Relaxed point defects in Bi7RhBr8 (P21/c)

Each is one defect in a periodic cell, named by the atoms that it adds and removes. Nearby atoms may have rearranged, and its site needn't be the most stable one. Unless it was free, the lattice is the bulk crystal's, which may come from another functional.

One interstitial Fe atom (Bi56Br64FeRh8, charge +4), loosely relaxed in r2SCAN+rVV10:
129
Lattice="9.1196 -14.6288 -0.2682 -9.1196 -14.6288 0.2682 -9.2151 0 -15.277" pbc="T T T"
Br -7.918 -26.254 -15.251
Br -7.93 -11.42 -15.121
Bi -5.129 -11.368 -15.033
Br -7.507 -20.338 -14.904
Bi -14.174 -11.501 -14.835
Br -7.543 -5.771 -14.746
Fe -12.501 -13.726 -14.562
Br -7.273 -15.36 -14.491
Br -16.704 -15.328 -14.13
Bi -4.708 -20.656 -14.009
Bi -13.838 -20.468 -13.855
Bi -4.475 -15.5 -13.563
Bi -14.033 -15.394 -13.303
Br -11.639 -11.732 -13.3
Br -2.524 -11.644 -13.332
Br -10.943 -20.751 -13.223
Bi -7.392 -18.012 -13.245
Br -10.978 -6.473 -13.242
Br -10.969 -15.019 -13.061
Bi -7.508 -3.41 -13.143
Rh -4.693 -18.15 -12.949
Rh -13.891 -17.975 -12.749
Bi -1.971 -18.339 -12.617
Bi -11.131 -18.036 -12.557
Br -1.721 -15.45 -12.51
Br -6.279 -23.588 -12.374
Bi -9.023 -24.022 -12.323
Bi -9.007 -9.342 -12.296
Br -6.257 -8.901 -12.346
Bi 0.269 -12.559 -12.22
Bi -8.736 -12.63 -11.979
Br -6.023 -27.352 -11.756
Br -5.949 -12.752 -11.808
Br -7.862 -20.046 -11.111
Br -7.761 -5.455 -11.06
Bi -4.955 -5.202 -10.952
Bi -5.047 -19.879 -10.854
Br 1.507 -16.287 -10.854
Br -7.682 -16.295 -10.661
Bi -4.919 -16.699 -10.638
Br -3.094 -8.055 -10.581
Br -3.157 -22.854 -10.476
Bi -2.798 -10.966 -10.497
Bi -13.996 -16.77 -10.215
Bi -11.904 -11.104 -10.199
Rh -0.079 -10.727 -10.217
Rh -9.189 -10.808 -10.011
Br -2.213 -19.067 -9.798
Bi -6.469 -10.567 -9.781
Bi -6.494 -25.163 -9.705
Br -11.365 -18.598 -9.673
Br -11.858 -13.912 -9.559
Br -2.86 -13.644 -9.479
Bi -9.444 -22.686 -9.42
Bi -9.498 -8.13 -9.401
Bi -0.02 -13.195 -9.056
Bi -9.061 -13.331 -8.896
Br -6.624 -22.632 -8.362
Br -6.648 -8.07 -8.39
Br 2.804 -12.788 -8.23
Bi 0.434 -18.774 -8.06
Br -6.286 -12.846 -8.059
Bi -8.704 -18.635 -7.72
Br -5.821 -4.169 -7.702
Br -3.255 -25.393 -7.611
Br -5.889 -18.691 -7.631
Br -3.348 -10.409 -7.584
Bi -0.507 -10.421 -7.549
Br -2.904 -16.38 -7.255
Bi -9.566 -10.575 -7.341
Br -2.605 -6.519 -6.909
Br -2.667 -21.35 -6.783
Br -12.026 -16.231 -6.849
Bi -0.091 -16.049 -6.48
Bi -9.186 -15.92 -6.085
Br 2.763 -15.577 -5.994
Bi 0.153 -21.201 -5.947
Bi 0.235 -6.427 -5.925
Bi -2.743 -18.696 -5.589
Br -6.331 -15.469 -5.644
Br 2.07 -10.31 -5.473
Bi -2.729 -3.971 -5.535
Rh -0.04 -18.543 -5.375
Br -6.869 -10.432 -5.301
Bi 2.695 -18.295 -5.085
Rh -9.139 -18.42 -5.017
Bi -6.406 -18.229 -4.754
Br -1.563 -12.925 -4.808
Bi 4.847 -12.653 -4.792
Bi -4.279 -12.289 -4.838
Br -6.125 -21.131 -4.703
Br -6.186 -6.591 -4.669
Bi -4.179 -9.182 -4.415
Bi -4.173 -24.075 -4.349
Br -10.646 -12.996 -4.2
Br -1.367 -9.028 -4.248
Br -1.354 -23.929 -4.067
Br -3.176 -16.511 -3.502
Br -3.202 -1.887 -3.387
Bi -0.332 -16.782 -3.316
Bi -0.203 -19.947 -3.025
Br -2.96 -5.696 -2.955
Bi -0.2 -5.2 -2.957
Br -2.95 -20.328 -2.943
Bi -9.532 -16.666 -2.948
Br 1.604 -13.853 -2.928
Bi 1.782 -10.993 -2.697
Bi -7.131 -11.176 -2.481
Rh 4.552 -11.182 -2.493
Bi -1.637 -11.155 -2.362
Br 2.444 -17.627 -2.251
Br -7.204 -14.121 -2.332
Rh -4.42 -11.196 -2.308
Bi -1.895 -25.931 -1.962
Br 1.764 -23.078 -1.928
Br 1.679 -8.255 -1.937
Br -6.713 -17.868 -1.808
Bi -4.42 -13.885 -1.808
Bi 4.36 -13.849 -1.832
Bi 4.531 -8.644 -1.478
Bi -4.508 -8.651 -1.309
Br 7.153 -13.936 -0.985
Br -1.469 -13.703 -0.883
Br -1.642 -9.017 -0.52
Br -1.791 -23.552 -0.351
Bi 5.03 -17.953 -0.36
Bi -4.144 -17.779 -0.218
Br -1.278 -17.808 -0.137
Br -1.254 -3.259 0.031

One interstitial Fe atom (Bi56Br64FeRh8, atomic moments summing to 2.2 μB), loosely relaxed in r2SCAN+rVV10:
129
Lattice="9.1196 -14.6288 -0.2682 -9.1196 -14.6288 0.2682 -9.2151 0 -15.277" pbc="T T T"
Br -7.988 -25.954 -15.274
Br -7.998 -11.474 -15.295
Bi -5.144 -11.41 -15.192
Br -10.422 -3.34 -15.203
Br -7.356 -20.156 -14.856
Bi -14.257 -11.387 -14.906
Br -7.63 -5.855 -14.74
Br -7.187 -15.341 -14.501
Br -16.271 -15.003 -14.247
Bi -13.894 -20.505 -13.921
Bi -4.522 -20.514 -13.771
Bi -4.385 -15.374 -13.527
Br -11.032 -21.062 -13.4
Br -2.505 -11.441 -13.427
Bi -7.243 -2.933 -13.385
Bi -13.355 -15.345 -13.304
Fe -9.33 -4.528 -13.265
Br -11.605 -11.658 -13.159
Br -10.862 -6.464 -13.155
Bi -7.269 -17.917 -13.115
Br -1.51 -15.149 -13.057
Rh -13.76 -18.012 -12.812
Rh -4.58 -17.987 -12.749
Bi -11.04 -18.365 -12.499
Br -10.623 -15.442 -12.526
Bi -9.026 -23.888 -12.286
Br -6.285 -23.474 -12.315
Bi 0.32 -12.425 -12.313
Bi -9.011 -9.475 -12.337
Br -6.268 -8.947 -12.304
Bi -8.77 -12.619 -12.017
Bi -1.912 -17.748 -11.856
Br -5.984 -27.231 -11.839
Br -5.961 -12.697 -11.821
Br -7.868 -19.986 -11.067
Br -7.976 -5.317 -11.146
Bi -5.121 -5.239 -11.079
Br 1.622 -16.128 -11.002
Bi -5.001 -19.737 -10.685
Br -3.169 -22.903 -10.596
Bi -4.889 -16.5 -10.503
Br -7.691 -16.225 -10.515
Bi -2.781 -10.92 -10.538
Br -3.094 -8.026 -10.51
Bi -13.87 -16.749 -10.388
Bi -11.889 -11.12 -10.268
Rh -0.055 -10.699 -10.227
Rh -9.166 -10.847 -9.97
Br -2.804 -13.714 -9.752
Bi -6.47 -25.144 -9.733
Bi -6.475 -10.618 -9.712
Br -11.418 -18.84 -9.627
Br -2.242 -19.538 -9.507
Br -11.919 -13.877 -9.382
Bi -9.482 -8.192 -9.423
Bi -9.409 -22.688 -9.327
Bi 0.033 -13.216 -9.178
Bi -9.079 -13.33 -8.857
Br -6.665 -7.962 -8.527
Br -6.589 -22.553 -8.425
Br 2.837 -12.91 -8.41
Bi 0.401 -18.788 -8.07
Br -6.266 -13.017 -8.108
Br -5.858 -4.126 -7.769
Br -3.376 -25.289 -7.656
Bi -8.759 -18.729 -7.654
Br -3.394 -10.542 -7.652
Br -5.945 -18.694 -7.542
Bi -0.543 -10.529 -7.539
Br -2.944 -16.404 -7.337
Bi -9.655 -10.593 -7.286
Br -12.042 -16.362 -6.853
Br -2.614 -6.638 -6.829
Br -2.678 -21.476 -6.61
Bi -0.131 -16.052 -6.506
Br 2.709 -15.563 -6.064
Bi -9.227 -16.007 -6.048
Bi 0.166 -21.207 -5.935
Br 2.071 -10.346 -5.756
Bi 0.197 -6.532 -5.84
Bi -2.76 -18.711 -5.604
Br -6.375 -15.568 -5.585
Br -7.013 -10.365 -5.5
Bi -2.759 -4.073 -5.483
Rh -0.06 -18.54 -5.393
Bi 2.675 -18.296 -5.132
Rh -9.169 -18.511 -4.957
Bi 4.69 -12.65 -4.924
Br -6.126 -6.561 -4.816
Br -6.125 -21.184 -4.723
Bi -6.444 -18.295 -4.657
Br -1.654 -12.994 -4.697
Bi -4.399 -12.528 -4.684
Bi -4.233 -24.105 -4.424
Br -10.801 -13.072 -4.43
Bi -4.212 -9.374 -4.362
Br -1.408 -23.958 -4.225
Br -1.397 -9.235 -4.176
Br -3.206 -16.552 -3.584
Br -3.23 -1.983 -3.374
Bi -0.363 -16.758 -3.332
Bi -0.197 -19.91 -3.027
Br 1.525 -13.898 -2.963
Br -2.951 -20.305 -2.942
Bi -9.549 -16.736 -2.913
Bi 1.821 -11.01 -2.892
Br -2.986 -5.747 -2.896
Bi -0.235 -5.293 -2.899
Br -7.619 -13.831 -2.601
Rh 4.556 -11.216 -2.602
Bi -7.306 -10.931 -2.613
Br 2.426 -17.598 -2.338
Rh -4.577 -11.151 -2.318
Bi -1.861 -25.999 -2.11
Bi -1.875 -11.33 -2.082
Br 1.76 -22.823 -1.993
Bi 4.307 -13.868 -1.99
Br 1.733 -8.281 -2.006
Bi -4.799 -13.807 -1.767
Br -6.718 -17.739 -1.709
Bi -4.517 -23.333 -1.28
Bi -4.518 -8.659 -1.191
Br 7.122 -14.006 -1.148
Br -1.973 -13.996 -0.896
Br -1.69 -23.586 -0.56
Br -1.695 -8.976 -0.448
Bi 5.094 -17.893 -0.163
Bi -3.999 -17.73 -0.212
Br -1.155 -17.882 -0.064

One interstitial Fe atom (Bi56Br64FeRh8, charge -2, atomic moments summing to 2.1 μB), relaxed in r2SCAN+rVV10:
129
Lattice="9.1196 -14.6288 -0.2682 -9.1196 -14.6288 0.2682 -9.2151 0 -15.277" pbc="T T T"
Br -7.855 -11.399 -15.282
Br -7.903 -26.099 -15.23
Bi -5.048 -11.504 -15.241
Br -7.927 -20.005 -14.891
Bi -14.192 -11.612 -14.931
Br -7.829 -5.483 -14.688
Br -7.617 -15.27 -14.581
Bi -5.232 -20.54 -14.187
Bi -4.98 -5.871 -14.144
Fe -2.319 -17.114 -13.972
Bi -4.495 -15.459 -13.967
Br -16.205 -15.073 -14.014
Br -11.449 -6.833 -13.766
Br -11.251 -21.133 -13.525
Br -2.496 -11.804 -13.261
Rh -4.79 -18.039 -13.16
Bi -7.448 -17.733 -13.107
Bi -13.442 -15.414 -13.138
Br -11.633 -11.754 -13.053
Bi -7.447 -3.099 -13.094
Rh -13.859 -18.071 -12.681
Bi -11.142 -18.45 -12.453
Bi -2.233 -19.247 -12.372
Bi -8.971 -24.008 -12.29
Br -6.226 -23.613 -12.295
Bi -8.998 -9.313 -12.288
Br -6.246 -8.894 -12.345
Bi 0.286 -12.548 -12.198
Br -10.654 -15.586 -12.139
Bi -8.821 -12.498 -12.067
Br -1.556 -15.898 -11.929
Br -6 -12.666 -11.858
Br -6.002 -27.299 -11.715
Br -8.104 -19.962 -11.154
Bi -4.952 -19.763 -11.065
Br -7.956 -5.309 -11.055
Bi -4.61 -16.462 -10.957
Bi -5.115 -5.253 -10.958
Br 1.714 -16.131 -10.685
Br -3.043 -7.97 -10.564
Br -3.049 -22.668 -10.501
Br -7.41 -16.134 -10.545
Bi -2.783 -10.879 -10.485
Bi -13.828 -16.754 -10.279
Bi -11.901 -10.926 -10.236
Rh -0.046 -10.704 -10.184
Rh -9.162 -10.741 -9.971
Bi -6.453 -10.602 -9.756
Bi -6.459 -25.196 -9.672
Br -11.39 -18.954 -9.544
Br -2.904 -13.544 -9.509
Bi -9.358 -22.646 -9.404
Br -11.993 -13.651 -9.296
Bi -9.377 -8.095 -9.33
Bi -0.046 -13.18 -9.037
Br -2.354 -18.723 -8.872
Bi -9.129 -13.251 -8.917
Br -6.558 -22.514 -8.511
Br -6.554 -7.984 -8.464
Br 2.787 -12.933 -8.292
Bi 0.424 -18.62 -8.08
Br -6.303 -12.934 -8.115
Bi -8.712 -18.727 -7.878
Br -5.886 -18.626 -7.781
Br -5.766 -4.202 -7.662
Br -3.337 -25.121 -7.622
Br -3.387 -10.368 -7.61
Bi -0.528 -10.403 -7.512
Bi -9.609 -10.548 -7.27
Br -12.042 -16.298 -6.976
Br -2.873 -15.845 -6.907
Br -2.646 -6.682 -6.831
Br -2.613 -21.469 -6.639
Bi -9.217 -16.01 -6.284
Bi -0.014 -15.929 -6.34
Bi 0.167 -21.128 -6.011
Br 2.88 -15.591 -5.962
Bi 0.192 -6.498 -5.972
Bi -2.694 -18.536 -5.9
Br 2.136 -10.262 -5.761
Br -6.377 -15.498 -5.689
Bi -2.736 -4.041 -5.623
Rh -0.03 -18.482 -5.389
Br -6.986 -10.379 -5.438
Rh -9.15 -18.482 -5.161
Bi 2.71 -18.325 -5.073
Bi 4.693 -12.442 -5.036
Br -6.119 -21.167 -4.852
Bi -6.408 -18.261 -4.907
Br -1.692 -13.013 -4.827
Bi -4.437 -12.472 -4.754
Br -6.161 -6.602 -4.626
Br -10.811 -13.051 -4.54
Bi -4.106 -23.918 -4.338
Bi -4.132 -9.332 -4.263
Br -1.29 -23.883 -4.175
Br -1.325 -9.254 -4.154
Br -3.246 -16.701 -3.455
Br -3.198 -1.933 -3.52
Bi -0.395 -16.81 -3.236
Bi -0.267 -19.964 -3.093
Bi -9.501 -16.694 -3.111
Br 1.477 -13.692 -3.062
Br -2.985 -20.346 -3.011
Br -2.902 -5.754 -3.032
Bi -0.166 -5.198 -3.047
Bi 1.899 -10.811 -2.881
Br -7.639 -13.786 -2.641
Rh 4.605 -11.149 -2.638
Bi -7.217 -10.891 -2.537
Br 2.4 -17.413 -2.338
Rh -4.504 -11.233 -2.322
Bi -1.813 -26.069 -2.179
Bi 4.249 -13.825 -2.158
Bi -1.797 -11.553 -2.189
Br -6.723 -17.653 -2.03
Bi -4.819 -13.909 -1.879
Br 1.965 -8.09 -1.859
Br 1.987 -22.842 -1.71
Bi -4.329 -23.341 -1.157
Br 7.076 -13.958 -1.137
Bi -4.293 -8.817 -1.07
Br -1.999 -14.076 -0.846
Bi 5.155 -18.037 -0.502
Br -1.457 -9.321 -0.476
Br -1.529 -23.836 -0.419
Bi -4.206 -17.752 -0.075
Br -0.523 -2.465 -0.086
Br -1.383 -17.782 -0.009

One interstitial Fe atom (Bi56Br64FeRh8, charge -1, atomic moments summing to 2.9 μB), loosely relaxed in r2SCAN+rVV10:
129
Lattice="9.1196 -14.6288 -0.2682 -9.1196 -14.6288 0.2682 -9.2151 0 -15.277" pbc="T T T"
Br -7.9 -26.088 -15.258
Br -7.893 -11.424 -15.27
Bi -5.092 -11.537 -15.241
Br -7.731 -19.888 -14.956
Bi -14.213 -11.644 -14.976
Br -7.621 -5.484 -14.78
Bi -4.949 -20.36 -14.4
Br -7.222 -15.143 -14.378
Br -11.18 -6.392 -14.168
Br -16.213 -15.189 -14.124
Bi -4.82 -5.892 -14.125
Fe -2.228 -17.187 -13.814
Br -11.073 -21.076 -13.539
Bi -4.312 -15.35 -13.323
Br -2.496 -11.739 -13.275
Bi -7.337 -17.731 -13.065
Bi -13.425 -15.421 -13.127
Bi -7.359 -3.146 -13.106
Rh -4.647 -18.033 -12.961
Br -11.62 -11.926 -12.966
Rh -13.772 -18.084 -12.652
Br -6.237 -23.534 -12.358
Bi -11.065 -18.416 -12.413
Br -1.343 -15.447 -12.357
Bi -8.982 -23.878 -12.257
Bi 0.298 -12.435 -12.287
Br -6.228 -8.918 -12.301
Br -10.632 -15.536 -12.199
Bi -8.984 -9.273 -12.209
Bi -2.187 -19.381 -12.137
Bi -8.817 -12.474 -12.026
Br -5.981 -27.264 -11.797
Br -5.973 -12.622 -11.788
Bi -5.005 -20.099 -11.181
Br -8.073 -19.955 -11.204
Br -7.9 -5.341 -11.074
Br -2.901 -22.816 -11.005
Bi -5.058 -5.28 -10.948
Br 1.709 -16.155 -10.738
Br -2.998 -7.978 -10.603
Bi -4.734 -16.907 -10.498
Br -7.463 -16.197 -10.456
Bi -2.766 -10.885 -10.496
Bi -13.821 -16.771 -10.255
Bi -11.859 -11.002 -10.223
Rh -0.031 -10.692 -10.198
Rh -9.121 -10.767 -9.909
Bi -6.447 -25.202 -9.721
Bi -6.421 -10.644 -9.686
Br -2.874 -13.607 -9.607
Br -11.335 -18.935 -9.503
Bi -9.335 -22.663 -9.334
Bi -9.323 -8.124 -9.288
Br -2.227 -18.409 -9.222
Br -11.964 -13.709 -9.212
Bi -0.018 -13.203 -9.132
Bi -9.106 -13.279 -8.868
Br -6.524 -22.537 -8.498
Br -6.579 -7.932 -8.454
Br 2.815 -12.929 -8.365
Bi 0.449 -18.545 -8.091
Br -6.268 -13.011 -8.099
Bi -8.698 -18.791 -7.826
Br -3.392 -24.992 -7.671
Br -5.839 -18.785 -7.708
Br -5.759 -4.211 -7.653
Br -3.394 -10.407 -7.624
Bi -0.526 -10.492 -7.515
Bi -9.648 -10.578 -7.229
Br -12.052 -16.323 -6.944
Br -2.948 -15.897 -6.924
Br -2.672 -21.304 -6.828
Br -2.683 -6.711 -6.798
Bi -0.083 -15.894 -6.363
Bi -9.227 -16.049 -6.266
Bi 0.095 -21.085 -6.083
Br 2.814 -15.568 -6.011
Bi 0.143 -6.553 -5.935
Br 2.094 -10.315 -5.773
Bi -2.782 -18.502 -5.702
Br -6.387 -15.57 -5.673
Bi -2.785 -4.057 -5.603
Br -7.033 -10.371 -5.504
Rh -0.094 -18.451 -5.409
Rh -9.202 -18.528 -5.141
Bi 2.657 -18.304 -5.117
Bi 4.646 -12.461 -5.051
Bi -6.465 -18.32 -4.849
Br -1.744 -13.008 -4.837
Bi -4.48 -12.422 -4.811
Br -6.188 -21.229 -4.741
Br -6.26 -6.579 -4.604
Br -10.863 -13.059 -4.546
Bi -4.161 -23.942 -4.349
Bi -4.162 -9.29 -4.268
Br -1.347 -23.86 -4.172
Br -1.364 -9.234 -4.095
Br -3.214 -1.936 -3.528
Br -3.263 -16.675 -3.436
Bi -0.394 -16.802 -3.245
Br -3.015 -20.326 -3.087
Bi -0.27 -19.984 -3.141
Bi -9.514 -16.714 -3.116
Br 1.421 -13.741 -3.023
Br -2.978 -5.68 -2.953
Bi -0.23 -5.241 -3.025
Bi 1.815 -10.858 -2.888
Br -7.721 -13.748 -2.707
Rh 4.528 -11.174 -2.649
Bi -7.304 -10.854 -2.589
Br 2.365 -17.375 -2.37
Rh -4.6 -11.214 -2.369
Bi -1.886 -26.081 -2.182
Bi 4.212 -13.847 -2.165
Bi -1.891 -11.554 -2.184
Br -6.731 -17.589 -2.021
Bi -4.918 -13.895 -1.96
Br 1.852 -8.167 -1.826
Br 1.911 -22.829 -1.705
Bi -4.427 -23.374 -1.165
Br 7.033 -13.982 -1.112
Bi -4.376 -8.829 -1.067
Br -2.09 -14.083 -0.866
Br -1.614 -23.861 -0.409
Bi 4.986 -17.535 -0.339
Br -1.6 -9.444 -0.315
Br -0.705 -2.817 -0.145
Br -1.319 -17.769 -0.007
Bi -4.144 -17.749 -0.049

One interstitial Fe atom (Bi56Br64FeRh8, charge +1, atomic moments summing to 3 μB), loosely relaxed in r2SCAN+rVV10:
129
Lattice="9.1196 -14.6288 -0.2682 -9.1196 -14.6288 0.2682 -9.2151 0 -15.277" pbc="T T T"
Br -7.979 -25.974 -15.271
Br -7.991 -11.477 -15.291
Bi -5.143 -11.413 -15.194
Br -10.412 -3.393 -15.209
Bi -14.254 -11.402 -14.912
Br -7.595 -5.706 -14.888
Br -7.404 -20.173 -14.806
Br -7.204 -15.314 -14.477
Br -16.319 -15.077 -14.235
Bi -13.805 -20.481 -13.92
Bi -4.653 -20.49 -13.82
Bi -4.413 -15.343 -13.517
Br -11.002 -21.02 -13.424
Br -2.505 -11.488 -13.402
Fe -9.411 -4.787 -13.382
Bi -13.361 -15.319 -13.312
Bi -7.221 -2.939 -13.299
Bi -7.309 -17.872 -13.091
Br -1.522 -15.186 -13.051
Br -11.597 -11.658 -13.13
Br -10.944 -6.597 -13.061
Rh -13.72 -17.988 -12.807
Rh -4.609 -17.971 -12.762
Bi -11.003 -18.31 -12.51
Br -10.638 -15.401 -12.534
Bi -9.031 -23.902 -12.278
Br -6.291 -23.478 -12.315
Bi 0.314 -12.426 -12.303
Bi -9.005 -9.496 -12.326
Br -6.268 -8.935 -12.311
Bi -1.941 -17.809 -11.972
Bi -8.763 -12.615 -11.986
Br -5.989 -27.248 -11.835
Br -5.953 -12.682 -11.806
Br -7.957 -5.353 -11.246
Br -7.885 -19.958 -11.056
Bi -5.064 -5.221 -11.072
Br 1.605 -16.178 -11.021
Bi -5.028 -19.743 -10.697
Br -3.092 -8.034 -10.556
Br -3.2 -22.905 -10.515
Bi -4.948 -16.495 -10.493
Br -7.72 -16.206 -10.53
Bi -2.777 -10.936 -10.528
Bi -13.851 -16.729 -10.379
Bi -11.891 -11.126 -10.24
Rh -0.049 -10.703 -10.216
Rh -9.166 -10.837 -9.944
Bi -6.465 -25.146 -9.725
Br -11.438 -18.876 -9.661
Br -2.799 -13.733 -9.743
Bi -6.475 -10.589 -9.698
Br -2.244 -19.507 -9.596
Br -11.898 -13.889 -9.355
Bi -9.49 -8.191 -9.405
Bi -9.413 -22.693 -9.325
Bi 0.04 -13.212 -9.162
Bi -9.058 -13.305 -8.816
Br -6.665 -7.927 -8.534
Br -6.598 -22.547 -8.427
Br 2.846 -12.913 -8.409
Bi 0.415 -18.802 -8.063
Br -6.246 -12.992 -8.098
Br -5.859 -4.113 -7.77
Br -3.376 -25.309 -7.628
Bi -8.768 -18.746 -7.632
Br -5.96 -18.689 -7.569
Br -3.394 -10.524 -7.649
Bi -0.543 -10.525 -7.526
Br -2.946 -16.451 -7.366
Bi -9.656 -10.571 -7.254
Br -12.049 -16.41 -6.858
Br -2.594 -6.633 -6.837
Br -2.654 -21.454 -6.654
Bi -0.134 -16.057 -6.523
Br 2.694 -15.551 -6.065
Bi -9.239 -16.011 -6.045
Bi 0.194 -21.208 -5.923
Br 2.072 -10.342 -5.756
Bi 0.226 -6.546 -5.828
Bi -2.751 -18.73 -5.602
Br -6.391 -15.554 -5.602
Br -7.015 -10.345 -5.5
Bi -2.749 -4.095 -5.458
Rh -0.048 -18.538 -5.393
Bi 2.682 -18.28 -5.121
Rh -9.156 -18.517 -4.946
Bi 4.698 -12.647 -4.929
Br -6.108 -6.54 -4.81
Br -6.106 -21.171 -4.716
Bi -6.431 -18.274 -4.665
Br -1.659 -12.991 -4.699
Bi -4.405 -12.512 -4.697
Bi -4.231 -24.101 -4.422
Br -10.794 -13.068 -4.427
Bi -4.208 -9.362 -4.36
Br -1.408 -23.939 -4.207
Br -1.396 -9.233 -4.173
Br -3.194 -16.542 -3.594
Bi -0.368 -16.74 -3.353
Br -3.219 -1.988 -3.363
Bi -0.179 -19.897 -3.023
Br -2.934 -20.306 -2.938
Bi -9.535 -16.728 -2.92
Br 1.527 -13.905 -2.948
Bi 1.805 -11.016 -2.895
Br -2.968 -5.754 -2.867
Bi -0.217 -5.309 -2.907
Br -7.627 -13.823 -2.601
Rh 4.539 -11.216 -2.606
Bi -7.295 -10.924 -2.612
Br 2.442 -17.647 -2.299
Rh -4.566 -11.152 -2.321
Bi -1.875 -25.998 -2.109
Bi -1.864 -11.343 -2.089
Br 1.762 -22.817 -1.981
Bi 4.312 -13.867 -1.997
Br 1.731 -8.284 -2.002
Br -6.659 -17.631 -1.76
Bi -4.811 -13.807 -1.786
Bi -4.52 -23.337 -1.278
Bi -4.514 -8.667 -1.19
Br 7.126 -14.005 -1.136
Br -1.982 -13.996 -0.892
Br -1.696 -23.607 -0.528
Br -1.695 -8.992 -0.443
Bi 5.075 -17.854 -0.172
Bi -3.979 -17.703 -0.23
Br -1.135 -17.848 -0.068

One interstitial Fe atom (Bi56Br64FeRh8, charge +3, atomic moments summing to 3.1 μB), loosely relaxed in r2SCAN+rVV10:
129
Lattice="9.1196 -14.6288 -0.2682 -9.1196 -14.6288 0.2682 -9.2151 0 -15.277" pbc="T T T"
Br -7.938 -25.874 -15.22
Br -7.94 -11.463 -15.241
Bi -5.079 -11.318 -15.086
Fe -8.107 -23.188 -14.901
Bi -14.092 -11.469 -14.879
Br -7.664 -5.461 -14.809
Br -7.785 -20.567 -14.733
Br -7.338 -15.314 -14.475
Br -16.406 -15.278 -14.212
Bi -4.779 -20.581 -14.121
Bi -4.869 -5.9 -14.041
Bi -4.51 -15.442 -13.636
Br -11.087 -6.411 -13.452
Br -2.531 -11.367 -13.388
Br -11.182 -21.066 -13.171
Bi -7.441 -17.884 -13.197
Bi -13.569 -15.391 -13.236
Br -11.578 -11.58 -13.181
Bi -7.457 -3.178 -13.107
Rh -4.755 -18.095 -13.048
Br -6.492 -23.442 -12.85
Bi -2.002 -18.293 -12.788
Rh -13.863 -18.039 -12.665
Br -1.718 -15.403 -12.656
Bi -11.137 -18.311 -12.413
Br -10.778 -15.412 -12.432
Bi 0.265 -12.557 -12.272
Bi -9.013 -9.403 -12.336
Br -6.269 -8.89 -12.322
Bi -9.277 -24.013 -12.191
Bi -8.766 -12.584 -12.004
Br -6.056 -27.301 -11.847
Br -5.956 -12.712 -11.808
Br -7.885 -20.03 -11.092
Br -7.918 -5.354 -11.081
Bi -5.06 -19.877 -10.958
Bi -5.118 -5.225 -10.891
Br 1.508 -16.179 -10.786
Bi -4.858 -16.728 -10.693
Br -7.638 -16.293 -10.71
Br -3.156 -22.788 -10.64
Bi -2.836 -10.971 -10.404
Bi -13.996 -16.693 -10.293
Bi -11.896 -11.043 -10.26
Br -3.139 -8.094 -10.333
Rh -0.091 -10.75 -10.197
Rh -9.178 -10.781 -9.986
Br -2.245 -18.938 -9.942
Bi -6.507 -25.229 -9.726
Bi -6.482 -10.551 -9.731
Br -11.396 -18.898 -9.58
Br -2.822 -13.728 -9.565
Bi -9.482 -8.119 -9.431
Bi -9.44 -22.702 -9.251
Br -11.926 -13.767 -9.313
Bi -0.018 -13.264 -9.158
Bi -9.083 -13.261 -8.855
Br -6.585 -22.637 -8.461
Br -6.678 -7.981 -8.429
Br 2.856 -12.806 -8.328
Br -6.268 -12.873 -8.069
Bi 0.397 -18.769 -8.015
Bi -8.754 -18.744 -7.74
Br -5.946 -18.715 -7.725
Br -3.316 -25.164 -7.641
Br -5.894 -4.163 -7.62
Br -3.288 -10.574 -7.546
Bi -0.461 -10.526 -7.498
Br -2.935 -16.397 -7.251
Bi -9.619 -10.512 -7.302
Br -2.641 -21.265 -6.874
Br -12.059 -16.39 -6.908
Br -2.644 -6.607 -6.783
Bi -0.098 -16.028 -6.438
Bi -9.237 -15.982 -6.153
Br 2.735 -15.573 -6.008
Bi 0.171 -21.168 -5.906
Bi 0.194 -6.52 -5.864
Br -6.392 -15.519 -5.71
Bi -2.768 -18.688 -5.563
Br 2.209 -10.269 -5.631
Bi -2.774 -4.042 -5.47
Br -6.919 -10.343 -5.393
Rh -0.06 -18.511 -5.321
Rh -9.176 -18.477 -5.041
Bi 2.66 -18.309 -5.034
Br -6.138 -21.147 -4.761
Bi -6.432 -18.257 -4.849
Bi 4.822 -12.526 -4.835
Br -1.53 -13.08 -4.712
Br -6.149 -6.556 -4.728
Bi -4.275 -12.627 -4.642
Bi -4.105 -24.003 -4.358
Bi -4.092 -9.458 -4.35
Br -10.655 -12.962 -4.304
Br -1.283 -23.851 -4.151
Br -1.273 -9.304 -4.207
Br -3.223 -16.552 -3.484
Br -3.234 -1.876 -3.448
Bi -0.427 -16.719 -3.275
Br -3.016 -20.323 -2.966
Bi -0.266 -19.881 -2.962
Bi -9.542 -16.668 -3
Br 1.672 -13.809 -2.941
Br -2.938 -5.725 -2.915
Bi -0.208 -5.216 -2.943
Bi 1.945 -10.956 -2.801
Br -7.498 -13.868 -2.557
Bi -7.117 -11.052 -2.625
Rh 4.685 -11.111 -2.501
Rh -4.392 -11.252 -2.284
Br 2.335 -17.872 -2.082
Bi -1.692 -11.477 -2.132
Bi -1.731 -25.95 -2.047
Br 1.995 -22.833 -1.983
Br -6.709 -17.677 -2.005
Bi 4.452 -13.758 -1.881
Br 1.933 -8.149 -1.83
Bi -4.647 -13.902 -1.687
Bi -4.437 -23.24 -1.22
Bi -4.165 -8.776 -1.176
Br 7.256 -13.912 -1.023
Br -1.84 -14.064 -0.839
Bi 4.959 -17.852 -0.473
Br -1.421 -9.043 -0.543
Br -1.282 -23.4 -0.445
Bi -4.154 -17.797 -0.08
Br -1.293 -3.144 -0.073
Br -1.339 -17.944 -0.017
